Relaxed structures from a DFT study of Na on Ga's site in Ga2O3 (C2/m)

They can include metastable forms and reference structures, such as a clean host or a free molecule. Learned potentials proposed many of the starting structures, and made any amorphous part.

A periodic cell (Ga67NaO102, charge -2), relaxed in HSEsol:
170
Lattice="-3.3306 -4.5281 -11.1936 -1.3762 -12.0749 5.5968 -10.7897 6.0374 -5.5968" pbc="T T T"
Ga -13.42 1.505 -15.142
O -12.964 -4.533 -13.391
O -12.97 -1.516 -13.385
O -12.964 1.503 -13.38
Ga -10.121 -3.023 -12.843
Ga -10.116 0 -12.843
O -9.123 -4.525 -12.568
O -9.143 -1.517 -12.551
Ga -13.312 -6.044 -12.24
Ga -13.338 -3.024 -12.239
Ga -13.334 -0.007 -12.233
O -11.437 -6.043 -11.565
O -5.345 -4.523 -11.557
O -11.458 -3.018 -11.561
O -11.454 -0.012 -11.554
O -13.464 -7.55 -10.854
O -13.487 -4.525 -10.854
O -7.385 -6.032 -10.85
O -7.395 -3.029 -10.825
O -13.497 -1.512 -10.844
Ga -11.61 -10.576 -10.166
Ga -11.613 -4.523 -10.174
Ga -5.493 -3.006 -10.167
Ga -11.617 -1.509 -10.165
Ga -11.617 1.507 -10.16
Ga -11.584 -7.55 -10.144
Ga -5.518 -6.034 -10.144
O -9.728 -4.52 -9.876
O -9.687 -7.547 -9.801
O -3.611 -6.04 -9.847
O -9.722 -1.517 -9.832
O -9.735 1.492 -9.82
Ga -8.727 -0.007 -9.552
Ga -8.705 -9.078 -9.518
Ga -8.707 -6.014 -9.522
Ga -8.731 -3.029 -9.531
O -11.967 -12.085 -9.007
O -11.996 -9.079 -9.04
O -5.837 -7.546 -9.005
O -11.996 -6.017 -9.043
O -5.788 -4.502 -9.032
O -11.967 -3.013 -9.015
O -5.839 -1.508 -9.004
O -11.972 -0.003 -9.013
O -11.955 3.023 -9.006
O -8.053 -9.291 -7.887
O -8.053 -5.806 -7.892
O -8.273 -12.119 -7.765
O -8.269 -2.976 -7.778
O -8.269 0.007 -7.786
Ga -5.427 -10.568 -7.252
Ga -11.531 -9.06 -7.267
Ga -11.528 -6.035 -7.269
Ga -5.422 -4.531 -7.254
Ga -11.485 -3.02 -7.256
Ga -11.497 0.001 -7.257
Ga -5.399 -13.585 -7.245
Ga -5.447 -7.549 -7.217
Ga -5.394 -1.51 -7.243
Ga -11.49 3.018 -7.248
O -4.413 -12.077 -6.971
O -10.521 -10.564 -6.977
O -4.426 -9.064 -6.984
O -10.662 -7.548 -7.016
O -4.423 -6.036 -6.982
O -10.515 -4.531 -6.985
O -4.412 -3.02 -6.964
O -10.513 -1.503 -6.968
O -10.51 1.506 -6.964
O -10.504 4.524 -6.962
Na -8.587 -7.548 -6.672
Ga -8.616 -13.59 -6.609
Ga -8.596 -10.543 -6.637
Ga -8.59 -4.552 -6.644
Ga -2.531 -3.027 -6.626
Ga -8.609 -1.502 -6.628
Ga -8.609 1.51 -6.638
O -6.719 -1.482 -5.953
O -6.717 -13.605 -5.947
O -6.693 -10.628 -5.924
O -12.844 -9.086 -5.938
O -12.837 -6.011 -5.936
O -6.691 -4.469 -5.931
O -6.726 1.512 -5.95
O -6.568 -7.549 -5.8
O -8.768 -12.127 -5.228
O -8.739 -9.253 -5.162
O -8.736 -5.844 -5.167
O -2.704 -4.536 -5.24
O -8.761 -2.973 -5.244
O -2.681 -1.505 -5.236
O -8.771 0.009 -5.243
O -8.772 3.01 -5.242
Ga -6.882 -12.067 -4.555
Ga -6.912 -9.043 -4.569
Ga -12.956 -7.551 -4.571
Ga -6.914 -6.052 -4.571
Ga -6.886 -3.024 -4.564
Ga -6.89 -0.001 -4.565
Ga -6.901 3.017 -4.561
O -11.072 -1.525 -4.251
O -11.077 1.504 -4.252
O -4.966 -15.088 -4.243
O -4.972 -12.093 -4.221
O -4.995 -9.075 -4.185
O -11.064 -7.554 -4.231
O -5 -6.018 -4.187
O -11.101 -4.526 -4.226
O -4.984 -2.993 -4.226
O -4.993 0.014 -4.225
Ga -10.083 -9.082 -3.968
Ga -4.043 -7.545 -3.952
Ga -10.078 -6.03 -3.971
Ga -10.085 -3.034 -3.965
Ga -10.106 -0.009 -3.955
Ga -10.101 3.013 -3.951
Ga -3.977 -13.589 -3.942
Ga -4.007 -10.574 -3.939
Ga -4.023 -4.515 -3.938
Ga -4 -1.491 -3.94
O -7.19 -10.584 -3.384
O -7.285 -7.548 -3.373
O -7.192 -4.506 -3.39
O -7.23 -1.504 -3.413
O -7.244 1.506 -3.412
O -3.536 -13.589 -2.174
O -3.548 -10.568 -2.172
O -9.659 -9.064 -2.186
O -3.557 -7.543 -2.185
O -9.652 -6.038 -2.19
O -3.541 -4.514 -2.182
O -9.633 -3.023 -2.2
O -3.541 -1.503 -2.182
O -3.557 1.506 -2.173
Ga -6.773 -1.51 -1.652
Ga -6.76 -10.567 -1.634
Ga -6.778 -7.544 -1.64
Ga -6.758 -4.524 -1.639
O -11.872 -4.529 -1.367
O -5.782 -12.08 -1.337
O -5.791 -9.05 -1.331
O -5.786 -6.04 -1.349
O -5.783 -3.008 -1.343
Ga -9.983 -7.549 -1.054
Ga -3.895 -12.076 -1.023
Ga -3.898 -9.048 -1.033
Ga -3.894 -6.031 -1.035
Ga -9.972 -4.53 -1.046
Ga -3.889 -3.012 -1.022
Ga -3.895 -0.002 -1.023
O -2.026 -9.049 -0.36
O -8.116 -7.556 -0.356
O -2.025 -6.04 -0.367
O -8.101 -4.526 -0.364
O -2.016 -3.015 -0.351
O -10.149 -6.05 0.342
O -4.057 -4.525 0.345
O -4.071 -10.55 0.37
O -4.063 -7.542 0.37
Ga -2.194 -10.57 1.041
Ga -2.179 -7.559 1.027
Ga -2.195 -4.53 1.05
O -6.396 -6.045 1.332
O -6.384 -9.045 1.374
Ga -5.394 -10.547 1.665
Ga -5.392 -7.531 1.672
O -2.537 -12.085 2.188
O -2.538 -9.06 2.189
O -2.467 -6.063 2.163
Ga -2.066 -12.076 3.944
